Relaxed structures from a DFT study of an adatom of Bi on free-standing monolayer GaS

They can include metastable forms and reference structures, such as a clean host or a free molecule. Learned potentials proposed many of the starting structures, and made any amorphous part.

A slab (BiGa72S72, charge -1, net moment 2 μB), relaxed in HSE06:
145
Lattice="21.5908 0 0 -10.7954 18.6982 0 0 0 21" pbc="T T F"
S 17.993 2.07 6.433
S 5.403 17.662 6.433
S 8.991 17.662 6.434
S -0.01 2.071 6.498
S 3.595 2.079 6.48
S 7.197 2.077 6.482
S 10.799 2.079 6.479
S 14.404 2.071 6.498
S -1.794 5.197 6.491
S 1.799 5.19 6.479
S 5.398 5.194 6.48
S 8.996 5.194 6.48
S 12.595 5.19 6.479
S 16.189 5.197 6.491
S -3.599 8.315 6.475
S 0 8.313 6.475
S 3.598 8.31 6.482
S 7.197 8.31 6.48
S 10.796 8.31 6.482
S 14.393 8.313 6.475
S -5.398 11.427 6.48
S -1.8 11.427 6.48
S 1.797 11.425 6.476
S 5.401 11.429 6.48
S 8.993 11.429 6.48
S 12.597 11.425 6.476
S -7.193 14.541 6.477
S -3.599 14.543 6.481
S -0.004 14.541 6.476
S 3.598 14.537 6.492
S 10.796 14.537 6.494
S 7.197 14.554 6.499
S -8.991 17.662 6.494
S -5.395 17.658 6.477
S -1.802 17.658 6.476
S 1.794 17.661 6.493
Ga 3.596 -0.001 7.545
Ga 10.798 -0.002 7.544
Ga 1.78 3.105 7.545
Ga 5.392 3.113 7.544
Ga 9.002 3.113 7.544
Ga 12.614 3.105 7.545
Ga 16.262 3.079 7.518
Ga 19.723 3.079 7.517
Ga -3.598 6.229 7.541
Ga -0.003 6.231 7.542
Ga 3.593 6.229 7.543
Ga 7.197 6.232 7.544
Ga 10.801 6.229 7.543
Ga 14.397 6.231 7.542
Ga -5.397 9.347 7.542
Ga -1.8 9.346 7.542
Ga 1.795 9.351 7.542
Ga 5.398 9.356 7.544
Ga 8.996 9.356 7.544
Ga 12.599 9.351 7.542
Ga -7.199 12.468 7.544
Ga -3.599 12.465 7.544
Ga 0.002 12.468 7.543
Ga 3.598 12.468 7.543
Ga 7.197 12.487 7.546
Ga 10.795 12.468 7.544
Ga -8.999 15.583 7.544
Ga -5.4 15.582 7.544
Ga -1.797 15.582 7.543
Ga 1.802 15.583 7.543
Ga 5.396 15.659 7.519
Ga 8.997 15.659 7.52
Ga -3.598 18.693 7.543
Ga 3.666 18.658 7.518
Ga 10.728 18.658 7.52
Ga 17.992 -0.001 8.016
Ga 3.601 -0.002 10.001
Ga 14.432 0.004 9.99
Ga 21.554 0.004 9.991
Ga 1.796 3.114 10.005
Ga 5.394 3.114 10.005
Ga 9 3.114 10.004
Ga 12.599 3.114 10.004
Ga 16.21 3.082 9.989
Ga 19.776 3.082 9.989
Ga -0.001 6.235 9.999
Ga 3.595 6.231 10.004
Ga 7.197 6.233 10.004
Ga 10.799 6.231 10.004
Ga 14.395 6.235 9.999
Ga 17.993 6.227 10
Ga -5.396 9.346 10.005
Ga -1.801 9.346 10.004
Ga 1.795 9.351 10.003
Ga 5.398 9.353 10.005
Ga 8.996 9.353 10.005
Ga 12.599 9.351 10.004
Ga -7.199 12.468 10.006
Ga -3.598 12.465 10.005
Ga 0.002 12.468 10.005
Ga 3.596 12.464 10
Ga 7.197 12.469 10.005
Ga 10.798 12.464 10.001
Ga -5.401 15.582 10.006
Ga -1.796 15.582 10.006
Ga 1.804 15.584 10.002
Ga 5.419 15.612 9.99
Ga 8.975 15.611 9.991
Ga 12.59 15.585 10.004
Ga -3.598 18.693 10.004
Ga -0.002 18.696 10
S -1.789 5.196 11.05
S 16.183 5.196 11.049
S 0 2.078 11.07
S 3.6 2.078 11.072
S 7.197 2.077 11.067
S 10.794 2.078 11.072
S 14.395 2.078 11.069
S 1.8 5.195 11.071
S 5.398 5.194 11.069
S 8.996 5.194 11.069
S 12.594 5.195 11.071
S -3.598 8.311 11.071
S 0.001 8.314 11.071
S 3.597 8.311 11.067
S 7.197 8.309 11.07
S 10.796 8.311 11.067
S 14.393 8.313 11.071
S -5.397 11.426 11.069
S -1.8 11.426 11.068
S 1.796 11.424 11.072
S 5.397 11.425 11.072
S 8.997 11.425 11.073
S 12.598 11.423 11.073
S -7.196 14.542 11.073
S -3.598 14.542 11.069
S -0.001 14.542 11.072
S 3.601 14.532 11.051
S 7.196 14.542 11.07
S 10.792 14.532 11.052
S -8.989 17.667 11.052
S -5.394 17.658 11.073
S -1.802 17.658 11.072
S 1.793 17.667 11.051
S 17.993 2.258 11.24
S 5.242 17.568 11.242
S 9.154 17.568 11.243
Ga 17.993 -0.001 11.863
Bi 17.982 0.021 14.567

A slab (BiGa72S72, charge -2, net moment 1 μB), relaxed in r2SCAN+rVV10:
145
Lattice="21.4627 0 0 -10.7314 18.5873 0 0 0 21" pbc="T T F"
S 7.105 14.407 6.669
S 8.961 17.623 6.668
S 0.005 2.074 6.805
S 3.565 2.055 6.821
S 7.143 2.068 6.805
S 10.721 2.071 6.791
S 14.303 2.071 6.778
S 17.878 2.084 6.779
S -1.793 5.176 6.789
S 1.786 5.167 6.805
S 5.359 5.168 6.81
S 8.935 5.172 6.805
S 12.51 5.176 6.798
S 16.088 5.176 6.788
S -3.589 8.272 6.8
S -0.007 8.266 6.799
S 3.573 8.263 6.805
S 7.158 8.278 6.822
S 10.716 8.279 6.81
S 14.299 8.278 6.796
S -5.385 11.37 6.816
S -1.803 11.364 6.8
S 1.776 11.358 6.79
S 5.361 11.351 6.805
S -3.596 14.457 6.796
S -0.015 14.459 6.788
S 3.558 14.455 6.78
S -5.389 17.56 6.81
S -1.804 17.557 6.798
S 1.781 17.557 6.779
S 5.373 17.551 6.77
S 8.973 11.397 6.891
S 12.496 11.391 6.871
S -7.193 14.462 6.868
S 10.704 14.473 6.875
S -8.96 17.511 6.888
Ga 5.407 15.46 7.828
Ga 3.592 18.579 7.842
Ga 7.201 18.567 7.828
Ga 10.727 -0.002 7.859
Ga 1.777 3.097 7.888
Ga 5.349 3.095 7.883
Ga 8.933 3.104 7.872
Ga 12.52 3.103 7.859
Ga 16.098 3.102 7.857
Ga 19.67 3.099 7.862
Ga -0.008 6.199 7.872
Ga 3.569 6.201 7.881
Ga 7.149 6.212 7.883
Ga 10.724 6.221 7.878
Ga 14.303 6.218 7.867
Ga 17.878 6.203 7.865
Ga -1.799 9.3 7.872
Ga 1.783 9.3 7.872
Ga 5.362 9.305 7.888
Ga 8.946 9.331 7.917
Ga 12.508 9.32 7.894
Ga 16.081 9.311 7.883
Ga -3.6 12.398 7.882
Ga -0.01 12.395 7.865
Ga 3.575 12.395 7.862
Ga 7.151 12.431 7.887
Ga 14.29 12.403 7.94
Ga -5.395 15.487 7.893
Ga -1.81 15.484 7.867
Ga 1.786 15.487 7.857
Ga 8.816 15.564 7.881
Ga -7.185 18.566 7.916
Ga -3.602 18.581 7.878
Ga 10.697 18.571 7.886
Ga 10.736 12.477 8.072
Ga 12.452 15.445 8.07
Ga 1.775 3.093 10.323
Ga 5.349 3.097 10.319
Ga 8.936 3.102 10.307
Ga 12.525 3.097 10.295
Ga 16.109 3.087 10.291
Ga 19.665 3.095 10.299
Ga -0.01 6.198 10.309
Ga 3.568 6.202 10.318
Ga 7.147 6.211 10.319
Ga 10.727 6.219 10.315
Ga 14.308 6.211 10.303
Ga 17.878 6.2 10.302
Ga -1.799 9.3 10.308
Ga 1.783 9.302 10.309
Ga 5.364 9.309 10.324
Ga 12.506 9.333 10.323
Ga 16.08 9.311 10.322
Ga -3.6 12.398 10.322
Ga -0.007 12.396 10.302
Ga 3.576 12.402 10.299
Ga 7.16 12.433 10.336
Ga 9.271 15.304 10.29
Ga -5.41 15.481 10.322
Ga -1.802 15.483 10.303
Ga 1.805 15.485 10.292
Ga 5.465 15.458 10.269
Ga 7.231 18.519 10.269
Ga -7.186 18.559 10.35
Ga -3.599 18.58 10.314
Ga 0.003 18.583 10.295
Ga 3.603 18.572 10.277
Ga 10.699 18.564 10.335
Ga 8.951 9.335 10.351
Ga 14.268 12.417 10.377
Ga 10.629 12.679 10.564
Ga 12.213 15.434 10.562
S 17.884 2.045 11.347
S 3.595 14.469 11.347
S 5.39 17.541 11.323
S -0.019 2.083 11.382
S 3.571 2.076 11.397
S 7.151 2.068 11.382
S 10.732 2.065 11.368
S 14.312 2.055 11.357
S -1.8 5.169 11.375
S 1.778 5.172 11.388
S 5.358 5.168 11.388
S 8.939 5.164 11.382
S 12.52 5.161 11.369
S 16.094 5.157 11.368
S -3.582 8.262 11.378
S -0.008 8.266 11.379
S 3.564 8.267 11.388
S 7.142 8.261 11.398
S 10.73 8.26 11.405
S 14.306 8.256 11.386
S 12.51 11.335 11.417
S -5.362 11.357 11.408
S -1.791 11.363 11.378
S 1.779 11.367 11.376
S 5.342 11.368 11.383
S -7.141 14.478 11.418
S -3.575 14.463 11.385
S 0.004 14.463 11.368
S 7.213 14.477 11.372
S 8.954 17.497 11.372
S -5.366 17.556 11.404
S -1.787 17.557 11.369
S 1.799 17.557 11.357
S 8.886 11.353 11.453
S -8.967 17.607 11.451
S 11.069 14.257 12.299
Bi 12.365 13.49 14.332

A slab (BiGa72S72, charge -2, net moment 1 μB), relaxed in HSE06:
145
Lattice="21.5908 0 0 -10.7954 18.6982 0 0 0 21" pbc="T T F"
S 3.589 2.081 6.33
S 7.194 2.079 6.327
S 10.799 2.08 6.327
S 17.99 2.085 6.291
S 1.793 5.191 6.332
S 5.394 5.197 6.327
S 8.994 5.197 6.325
S 12.596 5.192 6.327
S 16.188 5.197 6.348
S -3.599 8.313 6.33
S -0.001 8.314 6.328
S 3.596 8.314 6.333
S 7.194 8.315 6.329
S 10.794 8.315 6.329
S 14.393 8.315 6.323
S -5.398 11.428 6.329
S -1.799 11.428 6.331
S 1.798 11.429 6.33
S 5.399 11.437 6.337
S 8.99 11.436 6.334
S 12.596 11.428 6.324
S -7.196 14.544 6.328
S -3.599 14.544 6.329
S -0.001 14.544 6.331
S -5.396 17.66 6.322
S -1.802 17.66 6.323
S 1.795 17.663 6.349
S 5.395 17.661 6.304
S 9.003 17.655 6.293
S -0.022 2.071 6.364
S 14.408 2.071 6.351
S -1.797 5.193 6.357
S 3.604 14.545 6.364
S 10.791 14.541 6.356
S 7.193 14.569 6.374
S -8.994 17.664 6.35
Ga 3.592 -0.002 7.397
Ga 10.802 -0.001 7.397
Ga 1.767 3.102 7.404
Ga 5.386 3.113 7.391
Ga 9.004 3.113 7.389
Ga 12.623 3.102 7.397
Ga 16.262 3.077 7.4
Ga 19.711 3.073 7.413
Ga -0.01 6.229 7.403
Ga 3.586 6.23 7.394
Ga 7.194 6.236 7.39
Ga 10.803 6.23 7.39
Ga 14.4 6.229 7.397
Ga 17.99 6.224 7.407
Ga -5.397 9.346 7.394
Ga -1.802 9.346 7.396
Ga 1.792 9.355 7.396
Ga 5.395 9.364 7.396
Ga 8.994 9.363 7.394
Ga 12.599 9.354 7.391
Ga -7.201 12.47 7.393
Ga -3.599 12.467 7.394
Ga 0.002 12.471 7.397
Ga 3.598 12.478 7.407
Ga 7.195 12.502 7.41
Ga 10.795 12.474 7.401
Ga -5.403 15.585 7.392
Ga -1.795 15.585 7.394
Ga 1.806 15.59 7.41
Ga 12.587 15.588 7.404
Ga 5.398 15.674 7.422
Ga 8.996 15.669 7.41
Ga -3.599 18.694 7.389
Ga 3.666 18.663 7.4
Ga 10.723 18.658 7.402
Ga 18 0.009 7.908
Ga 9.002 3.114 9.849
Ga 1.775 3.105 9.862
Ga 5.388 3.113 9.851
Ga 12.613 3.107 9.855
Ga 16.245 3.057 9.876
Ga 19.727 3.05 9.892
Ga -0.013 6.228 9.86
Ga 3.587 6.23 9.854
Ga 7.195 6.235 9.85
Ga 10.802 6.231 9.85
Ga 14.402 6.229 9.853
Ga 17.99 6.218 9.868
Ga -5.397 9.345 9.856
Ga -1.803 9.345 9.858
Ga 1.79 9.354 9.857
Ga 5.395 9.362 9.856
Ga 8.995 9.361 9.854
Ga 12.601 9.353 9.852
Ga -7.2 12.47 9.856
Ga -3.599 12.467 9.854
Ga 0.001 12.472 9.86
Ga 3.595 12.477 9.864
Ga 7.196 12.492 9.868
Ga 10.799 12.471 9.857
Ga -5.402 15.584 9.855
Ga -1.795 15.585 9.856
Ga 1.81 15.593 9.871
Ga 8.973 15.642 9.887
Ga 12.584 15.59 9.865
Ga 5.421 15.659 9.9
Ga -7.2 18.695 9.853
Ga -3.599 18.693 9.85
Ga 0.005 18.695 9.853
Ga 3.665 18.691 9.875
Ga 10.732 18.693 9.877
S -0.002 2.078 10.937
S 3.599 2.079 10.919
S 7.195 2.079 10.909
S 10.791 2.082 10.916
S 14.39 2.083 10.928
S -1.792 5.2 10.915
S 1.798 5.196 10.923
S 5.397 5.196 10.914
S 8.994 5.197 10.912
S 12.591 5.197 10.917
S 16.178 5.201 10.91
S -3.601 8.316 10.924
S -0.001 8.316 10.924
S 3.596 8.312 10.915
S 7.196 8.311 10.915
S 10.795 8.312 10.911
S 14.391 8.316 10.92
S -5.397 11.428 10.916
S -1.802 11.429 10.918
S 1.792 11.424 10.926
S 5.396 11.427 10.927
S 8.998 11.426 10.924
S 12.601 11.421 10.922
S -7.191 14.541 10.922
S -3.599 14.544 10.916
S -0.007 14.543 10.925
S 3.593 14.531 10.922
S 7.198 14.545 10.946
S 10.802 14.524 10.913
S -8.977 17.667 10.909
S -5.39 17.659 10.92
S -1.807 17.661 10.92
S 1.782 17.671 10.913
S 17.98 2.213 11.123
S 5.259 17.598 11.121
S 9.16 17.57 11.125
Ga 7.241 18.642 12.123
Bi 7.389 18.486 14.709

A slab (BiGa72S72, charge +2, net moment 1 μB), relaxed in HSE06:
145
Lattice="21.5908 0 0 -10.7954 18.6982 0 0 0 21" pbc="T T F"
S 0.003 2.085 6.947
S 17.99 2.085 6.947
S 3.601 8.309 6.947
S 14.392 8.309 6.947
S 7.192 14.536 6.947
S 10.801 14.536 6.948
S -8.987 17.658 6.947
S -1.799 17.662 6.947
S 5.389 17.658 6.947
S 3.596 2.076 6.959
S 7.193 2.071 6.97
S 10.8 2.071 6.971
S 14.397 2.076 6.959
S -1.799 5.189 6.958
S 1.801 5.191 6.951
S 5.39 5.193 6.97
S 8.996 5.194 7.006
S 12.603 5.193 6.971
S 16.192 5.191 6.951
S -3.604 8.302 6.974
S 0.006 8.302 6.974
S 7.194 8.317 6.97
S 10.799 8.317 6.971
S -5.407 11.425 6.973
S -1.799 11.426 7.014
S 1.809 11.425 6.974
S 5.401 11.426 6.951
S 8.996 11.429 6.959
S 12.592 11.426 6.951
S -7.2 14.545 6.958
S 3.602 14.545 6.958
S -3.602 14.552 6.973
S 0.004 14.552 6.973
S -5.399 17.662 6.951
S 1.801 17.662 6.951
S 8.997 17.659 6.959
Ga 0.013 0.007 7.973
Ga 3.606 0 8.02
Ga 14.387 0.001 8.02
Ga 17.98 0.007 7.973
Ga -1.799 3.115 8.012
Ga 1.804 3.122 8.02
Ga 5.391 3.112 8.023
Ga 8.996 3.096 8.02
Ga 12.602 3.112 8.023
Ga 16.189 3.122 8.02
Ga 0.005 6.216 8.023
Ga 3.588 6.239 8.024
Ga 7.18 6.242 8.02
Ga 10.813 6.242 8.02
Ga 14.405 6.239 8.024
Ga 17.988 6.217 8.023
Ga -1.799 9.325 8.019
Ga 1.814 9.341 8.024
Ga 16.179 9.341 8.024
Ga 5.387 9.355 8.024
Ga 8.996 9.357 8.023
Ga 12.606 9.355 8.024
Ga -3.619 12.477 8.019
Ga 0.021 12.477 8.019
Ga 3.615 12.469 8.023
Ga 7.195 12.458 8.02
Ga 10.798 12.458 8.02
Ga 14.378 12.469 8.023
Ga -8.997 15.582 8.011
Ga -5.409 15.593 8.023
Ga -1.799 15.598 8.024
Ga 1.811 15.593 8.023
Ga 5.399 15.582 8.012
Ga 8.996 15.567 7.974
Ga -3.598 18.685 8.024
Ga 0 18.685 8.024
Ga 0.109 0.063 10.433
Ga 17.884 0.062 10.433
Ga 8.997 15.455 10.433
Ga 3.623 0.006 10.486
Ga 14.37 0.006 10.486
Ga -1.799 3.119 10.474
Ga 1.817 3.134 10.486
Ga 5.395 3.115 10.487
Ga 8.996 3.097 10.49
Ga 12.598 3.114 10.488
Ga 16.176 3.133 10.486
Ga 0.005 6.217 10.485
Ga 3.591 6.241 10.487
Ga 7.18 6.242 10.49
Ga 10.812 6.242 10.49
Ga 14.403 6.241 10.487
Ga 17.988 6.217 10.486
Ga -1.799 9.325 10.491
Ga 1.814 9.341 10.488
Ga 16.179 9.341 10.488
Ga 5.386 9.352 10.487
Ga 8.996 9.352 10.487
Ga 12.607 9.352 10.486
Ga 7.19 12.441 10.486
Ga 10.802 12.441 10.486
Ga -3.619 12.477 10.491
Ga 0.021 12.477 10.491
Ga 3.614 12.469 10.485
Ga 14.379 12.469 10.485
Ga -8.993 15.58 10.473
Ga -5.408 15.593 10.485
Ga -1.799 15.597 10.488
Ga 1.81 15.593 10.485
Ga 5.395 15.58 10.473
Ga -3.595 18.686 10.486
Ga -0.003 18.686 10.487
S 8.996 17.659 11.426
S 7.194 2.071 11.543
S 10.799 2.071 11.543
S 5.391 5.194 11.543
S 8.996 5.194 11.506
S 12.602 5.194 11.543
S -3.604 8.302 11.54
S 0.006 8.301 11.54
S 7.194 8.316 11.543
S 10.799 8.316 11.543
S -5.408 11.426 11.54
S -1.799 11.426 11.499
S 1.81 11.426 11.54
S -3.603 14.552 11.54
S 0.005 14.552 11.54
S 0.004 2.081 11.556
S 3.599 2.077 11.557
S 14.394 2.077 11.558
S 17.988 2.081 11.556
S -1.799 5.183 11.552
S 1.802 5.194 11.565
S 16.191 5.194 11.565
S 3.601 8.309 11.568
S 14.392 8.309 11.568
S 5.398 11.424 11.565
S 8.996 11.426 11.557
S 12.594 11.424 11.565
S -7.206 14.548 11.552
S 3.608 14.548 11.552
S 7.196 14.537 11.555
S 10.797 14.537 11.556
S -8.99 17.661 11.555
S -5.396 17.661 11.565
S -1.799 17.661 11.568
S 1.798 17.661 11.565
S 5.393 17.661 11.556
Bi 8.994 17.661 14.053

A slab (BiGa72S72, charge +1, net moment 2 μB), relaxed in HSE06:
145
Lattice="21.5908 0 0 -10.7954 18.6982 0 0 0 21" pbc="T T F"
S 0 2.096 7.002
S 3.601 2.096 7.002
S 7.198 2.093 7.002
S 10.796 2.092 7.002
S 14.393 2.093 7.002
S 17.99 2.095 7.002
S -1.799 5.209 7.003
S 1.799 5.209 7.003
S 5.398 5.208 7.002
S 8.996 5.206 7.001
S 12.595 5.206 7.001
S 16.193 5.208 7.002
S -3.597 8.324 7.002
S 0 8.324 7.003
S 3.598 8.324 7.002
S 7.195 8.32 7
S 10.795 8.319 7.001
S 14.396 8.32 7
S -5.394 11.439 7
S -1.798 11.441 7.002
S 1.798 11.441 7.002
S 5.394 11.439 7
S 8.986 11.43 6.982
S 12.605 11.43 6.982
S -7.182 14.555 6.983
S -3.594 14.558 7.001
S 0 14.558 7.002
S 3.594 14.558 7.001
S 7.182 14.554 6.983
S 10.795 14.558 6.999
S -8.992 17.688 6.984
S -5.394 17.677 7.003
S -1.798 17.675 7.002
S 1.798 17.675 7.002
S 5.394 17.676 7.003
S 8.992 17.688 6.984
Ga 0 0.022 8.05
Ga -7.19 12.476 8.047
Ga 7.19 12.476 8.047
Ga 10.795 12.457 8
Ga -8.976 15.608 8.001
Ga 8.976 15.608 8.001
Ga 3.609 0.024 8.061
Ga 7.206 0.019 8.067
Ga 10.796 0.017 8.068
Ga 14.385 0.019 8.068
Ga 17.982 0.024 8.061
Ga -1.802 3.136 8.067
Ga 1.803 3.136 8.067
Ga 5.403 3.133 8.068
Ga 8.998 3.129 8.068
Ga 12.593 3.129 8.068
Ga 16.188 3.133 8.068
Ga -3.599 6.247 8.068
Ga 0 6.248 8.068
Ga 3.599 6.247 8.068
Ga 7.197 6.241 8.067
Ga 10.796 6.237 8.066
Ga 14.394 6.241 8.067
Ga 8.993 9.349 8.058
Ga 12.598 9.349 8.058
Ga -5.394 9.358 8.065
Ga -1.798 9.363 8.068
Ga 1.798 9.363 8.068
Ga 5.394 9.358 8.065
Ga -3.592 12.48 8.065
Ga 0 12.48 8.068
Ga 3.592 12.48 8.065
Ga -5.384 15.601 8.06
Ga -1.794 15.6 8.067
Ga 1.794 15.6 8.067
Ga 5.384 15.601 8.06
Ga 0 0.025 10.511
Ga 3.623 0.036 10.526
Ga 7.21 0.021 10.53
Ga 10.796 0.017 10.531
Ga 14.382 0.021 10.53
Ga 17.969 0.036 10.526
Ga -1.802 3.136 10.528
Ga 1.803 3.136 10.528
Ga 5.405 3.135 10.53
Ga 8.999 3.129 10.531
Ga 12.592 3.129 10.531
Ga 16.186 3.135 10.53
Ga -3.599 6.247 10.531
Ga 0 6.249 10.53
Ga 3.599 6.247 10.531
Ga 7.197 6.238 10.529
Ga 10.796 6.232 10.529
Ga 14.394 6.238 10.529
Ga 8.989 9.331 10.523
Ga 12.602 9.331 10.523
Ga -5.394 9.358 10.526
Ga -1.798 9.363 10.53
Ga 1.798 9.363 10.53
Ga 5.394 9.358 10.526
Ga 10.796 12.336 10.457
Ga -7.187 12.474 10.509
Ga -3.592 12.48 10.527
Ga 0 12.48 10.53
Ga 3.592 12.48 10.527
Ga 7.187 12.474 10.509
Ga -5.367 15.606 10.525
Ga -1.791 15.601 10.53
Ga 1.792 15.601 10.53
Ga 5.367 15.606 10.525
Ga -8.872 15.668 10.458
Ga 8.873 15.668 10.458
S 10.795 14.558 11.419
S 0 2.084 11.591
S 3.601 2.096 11.6
S 7.199 2.093 11.6
S 10.795 2.092 11.6
S 14.392 2.093 11.6
S 17.99 2.096 11.6
S -1.799 5.207 11.598
S 1.799 5.207 11.598
S 5.398 5.208 11.599
S 8.996 5.206 11.599
S 12.595 5.206 11.599
S 16.193 5.208 11.599
S -3.599 8.326 11.597
S 0 8.325 11.598
S 3.599 8.326 11.597
S 7.195 8.32 11.598
S 10.796 8.319 11.594
S 14.396 8.32 11.598
S -5.404 11.445 11.589
S -1.8 11.441 11.597
S 1.801 11.441 11.597
S 5.404 11.444 11.589
S 8.995 11.435 11.588
S 12.596 11.435 11.588
S -7.192 14.559 11.589
S -3.594 14.557 11.598
S 0 14.557 11.599
S 3.594 14.557 11.599
S 7.192 14.559 11.589
S -8.992 17.677 11.591
S -5.393 17.676 11.596
S -1.797 17.675 11.6
S 1.797 17.674 11.6
S 5.393 17.676 11.596
S 8.992 17.677 11.591
Bi 10.79 14.573 14.018

A slab (BiGa72S72, charge +1), relaxed in HSE06:
145
Lattice="21.5908 0 0 -10.7954 18.6982 0 0 0 21" pbc="T T F"
S -0.002 2.089 7.233
S 10.787 2.082 7.241
S 14.382 2.084 7.225
S 17.983 2.098 7.21
S -1.797 5.199 7.236
S 12.587 5.199 7.241
S 16.187 5.205 7.228
S -3.594 8.308 7.231
S 0.009 8.305 7.242
S 14.388 8.315 7.238
S -5.386 11.415 7.218
S -1.788 11.42 7.23
S 1.808 11.421 7.242
S -7.165 14.524 7.181
S -3.583 14.538 7.218
S 0.004 14.54 7.231
S 3.595 14.538 7.236
S 7.186 14.539 7.233
S 10.775 14.54 7.22
S -9.004 17.679 7.22
S -1.806 17.662 7.238
S 1.787 17.66 7.228
S 5.375 17.657 7.21
S 8.973 17.673 7.202
S 3.6 2.069 7.283
S 7.194 2.081 7.257
S 1.806 5.189 7.255
S 5.4 5.189 7.265
S 8.992 5.196 7.257
S 3.607 8.305 7.257
S 7.202 8.311 7.265
S 10.791 8.312 7.257
S 5.405 11.423 7.255
S 9.005 11.429 7.283
S 12.583 11.427 7.253
S -5.404 17.669 7.253
Ga -8.973 15.569 8.173
Ga 7.206 0.006 8.315
Ga 10.792 0.004 8.302
Ga 14.378 0.006 8.287
Ga 17.954 0.022 8.262
Ga 21.56 0.011 8.262
Ga 1.792 3.12 8.319
Ga 5.408 3.119 8.334
Ga 8.998 3.119 8.319
Ga 12.588 3.12 8.302
Ga 16.179 3.127 8.287
Ga 19.777 3.125 8.293
Ga 0.001 6.233 8.31
Ga 3.601 6.232 8.326
Ga 7.199 6.231 8.329
Ga 10.794 6.23 8.319
Ga 14.389 6.234 8.302
Ga 17.989 6.234 8.298
Ga -5.392 9.341 8.295
Ga -1.793 9.344 8.3
Ga 1.804 9.346 8.313
Ga 5.4 9.347 8.326
Ga 8.999 9.339 8.334
Ga 12.594 9.338 8.315
Ga -7.179 12.45 8.271
Ga -3.586 12.458 8.286
Ga 0.007 12.463 8.3
Ga 3.599 12.465 8.31
Ga 7.19 12.47 8.319
Ga 10.801 12.481 8.309
Ga -5.375 15.574 8.271
Ga -1.789 15.581 8.295
Ga 1.797 15.584 8.298
Ga 5.383 15.59 8.293
Ga 8.971 15.603 8.262
Ga -7.208 18.685 8.309
Ga -8.889 15.52 10.614
Ga 14.377 0.008 10.75
Ga 17.941 0.029 10.72
Ga 21.49 0.039 10.721
Ga 16.177 3.127 10.75
Ga -7.16 12.437 10.731
Ga -3.58 12.454 10.749
Ga -5.355 15.564 10.731
Ga 8.912 15.649 10.722
Ga 3.688 0.015 10.791
Ga 7.224 0.004 10.778
Ga 10.798 0.003 10.764
Ga 1.791 3.114 10.778
Ga 5.414 3.121 10.796
Ga 9.002 3.118 10.782
Ga 12.591 3.119 10.764
Ga 19.769 3.129 10.757
Ga -0.001 6.231 10.772
Ga 3.599 6.231 10.787
Ga 7.2 6.231 10.792
Ga 10.797 6.227 10.782
Ga 14.393 6.228 10.764
Ga 17.988 6.232 10.76
Ga -5.388 9.337 10.757
Ga -1.792 9.343 10.762
Ga 1.803 9.347 10.775
Ga 5.4 9.349 10.787
Ga 9 9.333 10.796
Ga 12.604 9.324 10.778
Ga 10.827 12.381 10.791
Ga 0.009 12.463 10.762
Ga 3.6 12.467 10.772
Ga 7.195 12.474 10.778
Ga -1.784 15.579 10.757
Ga 1.797 15.585 10.76
Ga 5.376 15.595 10.757
S -0.02 2.07 11.833
S 10.799 2.075 11.839
S 14.39 2.079 11.823
S 17.975 2.084 11.815
S -1.805 5.192 11.832
S 1.796 5.183 11.847
S 12.598 5.192 11.839
S 16.191 5.195 11.828
S -3.594 8.307 11.829
S 0.002 8.306 11.838
S 14.405 8.306 11.837
S -5.382 11.42 11.82
S -1.792 11.422 11.826
S 1.804 11.427 11.838
S 5.405 11.435 11.847
S 12.634 11.42 11.847
S -7.169 14.527 11.788
S -3.585 14.533 11.82
S 0.005 14.541 11.829
S 3.597 14.548 11.832
S 7.193 14.564 11.833
S 10.814 14.631 11.764
S -9.063 17.6 11.764
S -5.373 17.629 11.847
S -1.79 17.651 11.837
S 1.797 17.661 11.828
S 5.383 17.672 11.815
S 8.943 17.69 11.816
S 3.594 2.064 11.859
S 7.204 2.071 11.857
S 5.397 5.192 11.862
S 9 5.192 11.854
S 3.6 8.31 11.85
S 7.198 8.311 11.862
S 10.804 8.307 11.857
S 9.005 11.437 11.859
Bi 11.66 16.121 13.819
